Relaxed structures: Fm-3m Ag(110) on I4/mcm TlInSe2(100)

10 cells of Ag(110) on 2 of TlInSe2(100), with [001] along [010]; the film is strained by −1.2% and −4.9% in the plane and +3.1% along its normal. The learned potential PET-MAD placed the film on the substrate, for up to three pairs of terminations. DFT then relaxed up to 6 Å on each side of the interface, with the rest of the substrate held and the rest of the film rigid, and the same atoms of each slab alone.

The interface (Ag80In24Se48Tl24), relaxed in r2SCAN+rVV10:
176
Lattice="0 8.0701 0 -13.7324 0 0 0 0 50.4" pbc="T T F"
Se -6.873 1.442 7.688
Se -0.007 1.442 7.688
Se -10.309 6.632 7.686
Se -3.443 6.632 7.686
In -12.021 0.009 8.986
In -5.154 0.009 8.986
In -8.588 8.065 8.982
In -1.722 8.065 8.982
Tl -8.588 4.011 9.17
Tl -1.722 4.011 9.17
Tl -12.021 4.059 9.173
Tl -5.155 4.059 9.173
Se -10.299 1.412 10.425
Se -3.433 1.412 10.425
Se -6.868 6.66 10.423
Se -0.002 6.66 10.423
Se -6.866 2.636 11.694
Se 0 2.636 11.694
Se -10.299 5.432 11.693
Se -3.433 5.432 11.693
Tl -12.016 0 13.087
Tl -8.583 0 13.087
Tl -5.15 0 13.087
Tl -1.716 0 13.087
In -12.016 4.035 13.087
In -8.583 4.035 13.087
In -5.15 4.035 13.087
In -1.716 4.035 13.087
Se -10.299 2.634 14.488
Se -3.433 2.634 14.488
Se -6.866 5.436 14.488
Se 0 5.436 14.488
Se -6.866 1.401 15.721
Se 0 1.401 15.721
Se -10.299 6.669 15.721
Se -3.433 6.669 15.721
In -12.016 0 17.122
In -8.583 0 17.122
In -5.15 0 17.122
In -1.716 0 17.122
Tl -12.016 4.035 17.122
Tl -8.583 4.035 17.122
Tl -5.15 4.035 17.122
Tl -1.716 4.035 17.122
Se -10.299 1.401 18.523
Se -3.433 1.401 18.523
Se -6.866 6.669 18.523
Se 0 6.669 18.523
Se -6.866 2.634 19.756
Se 0 2.634 19.756
Se -10.299 5.436 19.756
Se -3.433 5.436 19.756
Tl -12.016 0 21.157
Tl -8.583 0 21.157
Tl -5.15 0 21.157
Tl -1.716 0 21.157
In -12.016 4.035 21.157
In -8.583 4.035 21.157
In -5.15 4.035 21.157
In -1.716 4.035 21.157
Se -10.299 2.634 22.558
Se -3.433 2.634 22.558
Se -6.866 5.436 22.558
Se 0 5.436 22.558
Se -6.866 1.401 23.791
Se 0 1.401 23.791
Se -10.299 6.669 23.791
Se -3.433 6.669 23.791
In -12.016 0 25.192
In -8.583 0 25.192
In -5.15 0 25.192
In -1.716 0 25.192
Tl -12.016 4.035 25.192
Tl -8.583 4.035 25.192
Tl -5.15 4.035 25.192
Tl -1.716 4.035 25.192
Se -10.302 1.383 26.619
Se -3.43 1.384 26.619
Se -6.866 6.692 26.619
Se -0.001 6.69 26.622
Se -6.866 2.527 27.746
Se -0.002 2.53 27.742
Se -10.319 5.53 27.735
Se -3.419 5.529 27.732
In -12.024 4.031 29.011
In -8.591 4.034 28.997
In -5.145 4.035 28.998
In -1.717 4.027 29.008
Tl -1.741 0.003 29.347
Tl -12.001 0.004 29.354
Tl -8.584 0.017 29.433
Tl -5.163 0.021 29.414
Se -0.008 5.448 30.447
Se -6.869 5.466 30.371
Se -10.3 2.675 30.477
Se -3.438 2.677 30.486
Ag -9.684 0.094 32.342
Ag -4.177 0.098 32.347
Ag -6.929 0.203 32.312
Ag -12.431 0.165 32.368
Ag -1.431 0.159 32.371
Ag -12.419 4.14 32.487
Ag -1.44 4.152 32.477
Ag -9.677 4.274 32.5
Ag -4.183 4.266 32.496
Ag -6.93 4.07 32.551
Ag -11.053 2.119 33.91
Ag -8.312 2.09 33.885
Ag -5.548 2.089 33.883
Ag -2.808 2.122 33.912
Ag -0.066 2.107 33.86
Ag -0.065 6.236 33.914
Ag -11.059 6.258 33.859
Ag -8.303 6.258 33.883
Ag -5.558 6.256 33.885
Ag -2.803 6.256 33.856
Ag -12.421 4.179 35.35
Ag -9.673 4.187 35.345
Ag -4.19 4.186 35.346
Ag -1.44 4.18 35.348
Ag -12.422 0.138 35.416
Ag -6.931 0.123 35.419
Ag -1.44 0.14 35.416
Ag -9.678 0.154 35.418
Ag -4.184 0.153 35.418
Ag -6.932 4.174 35.355
Ag -11.051 2.176 36.86
Ag -8.3 2.172 36.856
Ag -5.563 2.171 36.856
Ag -2.812 2.176 36.86
Ag -0.065 2.172 36.851
Ag -11.047 6.185 36.853
Ag -8.308 6.183 36.856
Ag -5.556 6.183 36.856
Ag -2.816 6.185 36.853
Ag -0.065 6.182 36.859
Ag -12.424 0.143 38.355
Ag -9.678 0.143 38.355
Ag -6.931 0.143 38.355
Ag -4.185 0.143 38.355
Ag -1.438 0.143 38.355
Ag -12.424 4.178 38.355
Ag -9.678 4.178 38.355
Ag -6.931 4.178 38.355
Ag -4.185 4.178 38.355
Ag -1.438 4.178 38.355
Ag -11.043 2.161 39.83
Ag -8.296 2.161 39.83
Ag -5.55 2.161 39.83
Ag -2.804 2.161 39.83
Ag -0.057 2.161 39.83
Ag -11.043 6.196 39.83
Ag -8.296 6.196 39.83
Ag -5.55 6.196 39.83
Ag -2.804 6.196 39.83
Ag -0.057 6.196 39.83
Ag -12.42 0.144 41.355
Ag -9.673 0.144 41.355
Ag -6.927 0.144 41.355
Ag -4.18 0.144 41.355
Ag -1.434 0.144 41.355
Ag -12.42 4.179 41.355
Ag -9.673 4.179 41.355
Ag -6.927 4.179 41.355
Ag -4.18 4.179 41.355
Ag -1.434 4.179 41.355
Ag -11.048 2.161 42.752
Ag -8.302 2.161 42.752
Ag -5.555 2.161 42.752
Ag -2.809 2.161 42.752
Ag -0.062 2.161 42.752
Ag -11.048 6.196 42.752
Ag -8.302 6.196 42.752
Ag -5.555 6.196 42.752
Ag -2.809 6.196 42.752
Ag -0.062 6.196 42.752

The strained slab of Fm-3m Ag(110) alone (Ag80), relaxed in r2SCAN+rVV10:
80
Lattice="0 8.0701 0 -13.7324 0 0 0 0 24" pbc="T T F"
Ag -12.427 0.14 6.845
Ag -9.681 0.143 6.845
Ag -6.934 0.145 6.845
Ag -4.187 0.144 6.845
Ag -1.441 0.142 6.846
Ag -12.427 4.177 6.845
Ag -9.68 4.175 6.846
Ag -6.934 4.173 6.846
Ag -4.188 4.173 6.845
Ag -1.441 4.176 6.846
Ag -11.054 2.158 8.247
Ag -2.814 2.159 8.25
Ag -0.068 2.159 8.247
Ag -11.053 6.194 8.247
Ag -8.307 6.195 8.244
Ag -5.561 6.194 8.243
Ag -2.815 6.194 8.245
Ag -0.068 6.194 8.249
Ag -8.308 2.158 8.251
Ag -5.561 2.158 8.251
Ag -12.428 0.141 9.772
Ag -9.681 0.14 9.773
Ag -6.934 0.139 9.773
Ag -4.188 0.139 9.773
Ag -1.442 0.141 9.773
Ag -12.427 4.176 9.773
Ag -9.681 4.177 9.772
Ag -6.934 4.178 9.772
Ag -4.188 4.178 9.772
Ag -1.442 4.176 9.773
Ag -11.055 2.158 11.235
Ag -8.309 2.159 11.234
Ag -5.562 2.158 11.234
Ag -2.816 2.158 11.235
Ag -0.069 2.158 11.235
Ag -11.056 6.193 11.235
Ag -8.309 6.193 11.236
Ag -5.562 6.193 11.236
Ag -2.816 6.193 11.235
Ag -0.069 6.193 11.235
Ag -12.43 0.14 12.747
Ag -9.683 0.14 12.747
Ag -6.937 0.14 12.747
Ag -4.19 0.14 12.747
Ag -1.444 0.14 12.747
Ag -12.43 4.175 12.747
Ag -9.683 4.175 12.747
Ag -6.937 4.175 12.747
Ag -4.19 4.175 12.747
Ag -1.444 4.175 12.747
Ag -11.048 2.158 14.222
Ag -8.302 2.158 14.222
Ag -5.555 2.158 14.222
Ag -2.809 2.158 14.222
Ag -0.062 2.158 14.222
Ag -11.048 6.193 14.222
Ag -8.302 6.193 14.222
Ag -5.555 6.193 14.222
Ag -2.809 6.193 14.222
Ag -0.062 6.193 14.222
Ag -12.425 0.141 15.748
Ag -9.678 0.141 15.748
Ag -6.932 0.141 15.748
Ag -4.186 0.141 15.748
Ag -1.439 0.141 15.748
Ag -12.425 4.176 15.748
Ag -9.678 4.176 15.748
Ag -6.932 4.176 15.748
Ag -4.186 4.176 15.748
Ag -1.439 4.176 15.748
Ag -11.054 2.158 17.145
Ag -8.307 2.158 17.145
Ag -5.561 2.158 17.145
Ag -2.814 2.158 17.145
Ag -0.068 2.158 17.145
Ag -11.054 6.193 17.145
Ag -8.307 6.193 17.145
Ag -5.561 6.193 17.145
Ag -2.814 6.193 17.145
Ag -0.068 6.193 17.145
